Relaxed structures: Pnma NiSi(011) on Pna21 MgSiN2(100)

1 cell of NiSi(011) on 1 of MgSiN2(100), with [100] along [001]; the film is strained by −0.6% and −2.6% in the plane and +1.8% along its normal. The learned potential PET-MAD placed the film on the substrate, for up to three pairs of terminations. DFT then relaxed up to 6 Å on each side of the interface, with the rest of the substrate held and the rest of the film rigid, and the same atoms of each slab alone.

The interface (14 Mg, 28 N, 20 Ni and 34 Si atoms), relaxed in r2SCAN+rVV10:
96
Lattice="4.9739 0 0 0 6.4453 0 0 0 44.8" pbc="T T F"
N 0.395 5.487 6.536
Mg 2.405 5.611 6.583
N 0.695 2.598 6.883
Si 2.312 2.469 7.098
N 3.196 3.856 7.327
Mg 4.969 0.757 7.434
Si 4.957 4.114 7.389
N 2.885 0.973 7.633
N 0.364 4.202 9.156
Mg 2.485 4.057 9.333
N 0.696 0.611 9.449
Si 2.409 0.785 9.363
N 3.193 5.838 9.978
Mg 4.971 2.423 10.136
Si 4.924 5.625 10.072
N 2.866 2.216 10.268
N 0.383 5.444 11.763
Mg 2.485 5.654 11.895
Si 2.422 2.414 11.966
N 0.694 2.606 12.079
N 3.18 3.839 12.593
Si 4.909 4.031 12.706
Mg 4.971 0.792 12.777
N 2.87 1.001 12.909
N 0.383 4.224 14.394
Mg 2.485 4.014 14.525
Si 2.422 0.809 14.597
N 0.694 0.616 14.71
N 3.18 5.829 15.224
Si 4.909 5.637 15.336
Mg 4.971 2.431 15.408
N 2.87 2.221 15.54
N 0.383 5.444 17.024
Si 2.422 2.414 17.227
Mg 2.485 5.654 17.156
N 0.694 2.606 17.34
N 3.18 3.839 17.854
Mg 4.971 0.792 18.038
Si 4.909 4.031 17.967
N 2.87 1.001 18.17
N 0.38 4.225 19.65
Mg 2.473 4.017 19.757
Si 2.417 0.812 19.867
N 0.687 0.63 19.975
N 3.166 5.818 20.481
Si 4.899 5.641 20.588
Mg 0.008 2.442 20.725
N 2.875 2.253 20.808
N 0.354 5.434 22.26
Mg 2.472 5.519 22.423
Si 2.424 2.332 22.491
N 0.724 2.607 22.665
N 2.799 0.858 23.287
N 3.275 3.708 23.316
Si 0.102 4.091 23.357
Mg 4.9 0.739 23.52
Si 2.235 0.559 24.932
Si 2.77 3.75 25.049
Ni 0.997 5.027 25.425
Ni 3.675 1.809 26.041
Ni 1.216 2.369 26.038
Ni 3.513 5.613 26.132
Si 0.277 0.43 26.757
Si 4.572 3.745 26.825
Si 1.947 5.332 27.755
Si 2.645 2.154 27.932
Ni 3.614 0.22 28.606
Ni 1.02 3.448 28.655
Ni 1.113 0.759 28.943
Ni 3.525 4.041 28.934
Si 4.452 2.091 29.776
Si 0.188 5.317 29.781
Si 2.679 0.412 30.72
Si 1.98 3.633 30.719
Ni 1.036 1.718 31.533
Ni 3.622 4.941 31.532
Ni 3.525 2.277 31.877
Ni 1.136 5.497 31.875
Si 4.465 0.358 32.688
Si 0.196 3.582 32.688
Si 1.976 1.896 33.617
Si 2.683 5.12 33.617
Ni 3.615 3.203 34.424
Ni 1.044 6.424 34.424
Ni 3.516 0.539 34.757
Ni 1.144 3.76 34.755
Si 0.176 1.85 35.565
Si 4.483 5.072 35.565
Si 1.982 0.23 36.563
Si 2.676 3.454 36.563
Ni 3.644 1.525 37.318
Ni 1.013 4.748 37.316
Ni 1.111 2.146 37.584
Ni 3.548 5.37 37.587
Si 0.264 0.201 38.332
Si 4.397 3.422 38.33

The strained slab of Pnma NiSi(011) alone (20 Ni and 20 Si atoms), relaxed in r2SCAN+rVV10:
40
Lattice="4.9739 0 0 0 6.4453 0 0 0 26.88" pbc="T T F"
Si 1.895 0.549 6.743
Si 2.747 3.772 6.743
Ni 3.583 1.829 7.549
Ni 1.059 5.052 7.549
Ni 1.145 2.457 7.783
Ni 3.497 5.68 7.783
Si 0.188 0.531 8.558
Si 4.453 3.754 8.558
Si 2.643 2.163 9.55
Si 1.999 5.386 9.55
Ni 3.616 0.255 10.364
Ni 1.026 3.477 10.363
Ni 1.117 0.812 10.705
Ni 3.525 4.035 10.705
Si 4.452 2.116 11.511
Si 0.19 5.338 11.51
Si 2.671 0.441 12.457
Si 1.971 3.662 12.456
Ni 1.028 1.747 13.27
Ni 3.613 4.971 13.268
Ni 3.517 2.307 13.613
Ni 1.127 5.527 13.611
Si 4.456 0.388 14.425
Si 0.187 3.612 14.425
Si 1.968 1.926 15.354
Si 2.674 5.149 15.354
Ni 1.036 0.009 16.16
Ni 3.606 3.232 16.161
Ni 3.507 0.569 16.493
Ni 1.135 3.79 16.491
Si 0.167 1.879 17.301
Si 4.474 5.101 17.301
Si 1.973 0.259 18.299
Si 2.667 3.484 18.299
Ni 3.635 1.555 19.055
Ni 1.004 4.778 19.053
Ni 1.103 2.175 19.321
Ni 3.539 5.399 19.324
Si 0.255 0.23 20.069
Si 4.388 3.452 20.066
